Relaxed structures: Fm-3m KI(110) on P2/c ZnWO4(010)

2 cells of KI(110) on 3 of ZnWO4(010), with [1-10] along [001]; the film is strained by −0.1% and −1.2% in the plane and +0.8% along its normal. The learned potential PET-MAD placed the film on the substrate, for up to three pairs of terminations. DFT then relaxed up to 6 Å on each side of the interface, with the rest of the substrate held and the rest of the film rigid, and the same atoms of each slab alone.

The interface (16 I, 16 K, 96 O, 24 W and 24 Zn atoms), relaxed in r2SCAN+rVV10:
176
Lattice="0.0412 4.9081 0 -13.983 0 0 0 0 56" pbc="T T F"
O -10.501 2.785 7.471
O -5.84 2.785 7.471
O -1.179 2.785 7.471
O -12.753 4.588 7.471
O -8.092 4.588 7.471
O -3.431 4.588 7.471
Zn -9.318 1.235 8.007
Zn -4.657 1.235 8.007
Zn 0.004 1.235 8.007
W -11.628 3.686 8.517
W -6.967 3.686 8.517
W -2.306 3.686 8.517
O -10.622 0.275 9.044
O -5.961 0.275 9.044
O -1.3 0.275 9.044
O -12.67 2.187 9.044
O -8.009 2.187 9.044
O -3.348 2.187 9.044
O -10.617 2.75 10.223
O -5.956 2.75 10.223
O -1.295 2.75 10.223
O -12.632 4.616 10.22
O -7.971 4.616 10.22
O -3.31 4.616 10.22
W -11.643 1.228 10.692
W -6.982 1.228 10.692
W -2.321 1.228 10.692
Zn -9.292 3.682 11.437
Zn -4.631 3.682 11.437
Zn 0.03 3.682 11.437
O -10.453 0.475 11.79
O -5.792 0.475 11.79
O -1.131 0.475 11.79
O -12.837 1.979 11.789
O -8.176 1.979 11.789
O -3.515 1.979 11.789
O -10.431 2.93 13.166
O -5.77 2.93 13.166
O -1.109 2.93 13.166
O -12.812 4.432 13.166
O -8.151 4.432 13.166
O -3.49 4.432 13.166
Zn -9.312 1.227 13.485
Zn -4.651 1.227 13.485
Zn 0.01 1.227 13.485
W -11.622 3.681 14.277
W -6.961 3.681 14.277
W -2.3 3.681 14.277
O -10.636 0.316 14.717
O -5.975 0.316 14.717
O -1.314 0.316 14.717
O -12.649 2.138 14.717
O -7.988 2.138 14.717
O -3.327 2.138 14.717
O -10.615 2.77 15.916
O -5.954 2.77 15.916
O -1.293 2.77 15.916
O -12.628 4.592 15.916
O -7.967 4.592 15.916
O -3.306 4.592 15.916
W -11.642 1.227 16.356
W -6.981 1.227 16.356
W -2.32 1.227 16.356
Zn -9.291 3.681 17.148
Zn -4.63 3.681 17.148
Zn 0.031 3.681 17.148
O -10.452 0.476 17.467
O -5.791 0.476 17.467
O -1.13 0.476 17.467
O -12.833 1.978 17.467
O -8.171 1.978 17.467
O -3.511 1.978 17.467
O -10.431 2.93 18.855
O -5.77 2.93 18.855
O -1.109 2.93 18.855
O -12.812 4.432 18.855
O -8.151 4.432 18.855
O -3.49 4.432 18.855
Zn -9.312 1.227 19.174
Zn -4.651 1.227 19.174
Zn 0.01 1.227 19.174
W -11.622 3.681 19.966
W -6.961 3.681 19.966
W -2.3 3.681 19.966
O -10.636 0.316 20.406
O -5.975 0.316 20.406
O -1.314 0.316 20.406
O -12.649 2.138 20.406
O -7.988 2.138 20.406
O -3.327 2.138 20.406
O -10.615 2.77 21.605
O -5.954 2.77 21.605
O -1.293 2.77 21.605
O -12.628 4.592 21.605
O -7.967 4.592 21.605
O -3.306 4.592 21.605
W -11.642 1.227 22.045
W -6.981 1.227 22.045
W -2.32 1.227 22.045
Zn -9.291 3.681 22.837
Zn -4.63 3.681 22.837
Zn 0.031 3.681 22.837
O -10.452 0.476 23.156
O -5.791 0.476 23.156
O -1.13 0.476 23.156
O -12.833 1.978 23.156
O -8.171 1.978 23.156
O -3.511 1.978 23.156
O -1.119 2.883 24.508
O -10.396 2.967 24.523
O -3.52 4.393 24.522
O -12.796 4.478 24.509
O -5.797 2.921 24.612
O -8.118 4.439 24.613
Zn -13.97 1.227 24.888
Zn -4.716 1.187 24.878
Zn -9.24 1.266 24.879
W -2.362 3.569 25.599
W -11.553 3.792 25.6
W -6.958 3.68 25.742
O -10.629 0.426 26.042
O -3.325 2.026 26.041
O -1.299 0.167 26.085
O -12.656 2.285 26.087
O -5.971 0.297 26.193
O -7.983 2.153 26.194
O -1.294 2.59 27.222
O -12.617 4.769 27.224
O -10.609 2.905 27.272
O -3.301 4.454 27.271
O -5.901 2.731 27.402
O -8.008 4.627 27.402
W -2.273 1.056 27.75
W -11.676 1.395 27.751
W -6.974 1.225 27.881
Zn -13.946 3.678 27.987
Zn -4.533 3.622 28.55
Zn -9.374 3.734 28.55
O -10.491 0.598 28.764
O -3.46 1.852 28.763
O -1.129 0.224 28.858
O -12.82 2.227 28.86
O -5.906 0.312 28.975
O -8.042 2.136 28.976
K -13.938 3.687 31.123
K -6.949 3.681 31.115
I -10.336 3.498 31.178
I -3.562 3.862 31.177
K -10.429 1.13 33.593
I -13.953 1.23 33.573
I -6.962 1.227 33.611
K -3.495 1.323 33.592
K -13.93 3.681 36.089
I -10.434 3.681 36.089
K -6.939 3.681 36.089
I -3.443 3.681 36.089
I -13.951 1.227 38.588
K -10.455 1.227 38.588
I -6.959 1.227 38.588
K -3.463 1.227 38.588
K -13.93 3.681 41.087
I -10.434 3.681 41.087
K -6.939 3.681 41.087
I -3.443 3.681 41.087
I -13.951 1.227 43.585
K -10.455 1.227 43.585
I -6.959 1.227 43.585
K -3.463 1.227 43.585
K -13.925 3.683 46.12
I -10.431 3.683 46.075
K -6.934 3.683 46.12
I -3.439 3.683 46.075
K -10.456 1.226 48.453
K -3.464 1.226 48.453
I -13.953 1.232 48.567
I -6.961 1.232 48.567

The strained slab of Fm-3m KI(110) alone (16 I and 16 K atoms), relaxed in r2SCAN+rVV10:
32
Lattice="0.0412 4.9081 0 -13.983 0 0 0 0 30.72" pbc="T T F"
I -10.426 3.681 6.631
I -3.434 3.681 6.631
K -13.921 3.679 6.745
K -6.93 3.679 6.745
I -13.941 1.227 9.122
K -10.444 1.224 9.076
I -6.949 1.227 9.122
K -3.452 1.224 9.076
K -13.919 3.679 11.611
I -10.424 3.679 11.611
K -6.928 3.679 11.611
I -3.432 3.679 11.611
I -13.94 1.225 14.11
K -10.444 1.225 14.11
I -6.948 1.225 14.11
K -3.453 1.225 14.11
K -13.919 3.679 16.608
I -10.424 3.679 16.608
K -6.928 3.679 16.608
I -3.432 3.679 16.608
I -13.94 1.225 19.107
K -10.444 1.225 19.107
I -6.948 1.225 19.107
K -3.453 1.225 19.107
K -13.914 3.68 21.642
I -10.42 3.68 21.597
K -6.923 3.68 21.642
I -3.429 3.68 21.597
K -10.445 1.224 23.975
K -3.453 1.224 23.975
I -13.942 1.229 24.089
I -6.95 1.229 24.089
